Relaxed structures: KWN2F

In KWN2F, one F atom in 6 was replaced by O or S. All runs used one cell of 30 atoms, in which the atoms and the lattice relaxed.

KWN2F (Pmmm), relaxed in LDA (VASP):
{"group": "Pmmm", "cell": {"a": 3.917, "b": 3.919, "c": 4.142}, "sites": [["F", "1c", 0, 0, 0.5], ["K", "1h", 0.5, 0.5, 0.5], ["N", "1b", 0.5, 0, 0], ["N", "1e", 0, 0.5, 0], ["W", "1a", 0, 0, 0]]}

O substituting for F in KWN2F (Pmmm), 1 in 6, relaxed in LDA (VASP):
{"group": "C2/m", "cell": {"a": 11.416, "b": 7.8, "c": 9.191, "beta": 111.6}, "sites": [["F", "2a", 0, 0, 0], ["F", "4i", 0.1667, 0.5, 0.6659], ["F", "4i", 0.1673, 0, 0.6661], ["K", "4h", 0, 0.2525, 0.5], ["K", "8j", 0.1695, 0.2452, 0.1683], ["N", "4f", 0.25, 0.25, 0.5], ["N", "4i", 0.0825, 0, 0.335], ["N", "4i", 0.0843, 0.5, 0.3328], ["N", "4i", 0.2493, 0, 0.9991], ["N", "8j", 0.0842, 0.2498, 0.8312], ["O", "2b", 0, 0.5, 0], ["W", "4i", 0.0755, 0.5, 0.8491], ["W", "4i", 0.0845, 0, 0.8316], ["W", "4i", 0.2468, 0.5, 0.5019]]}
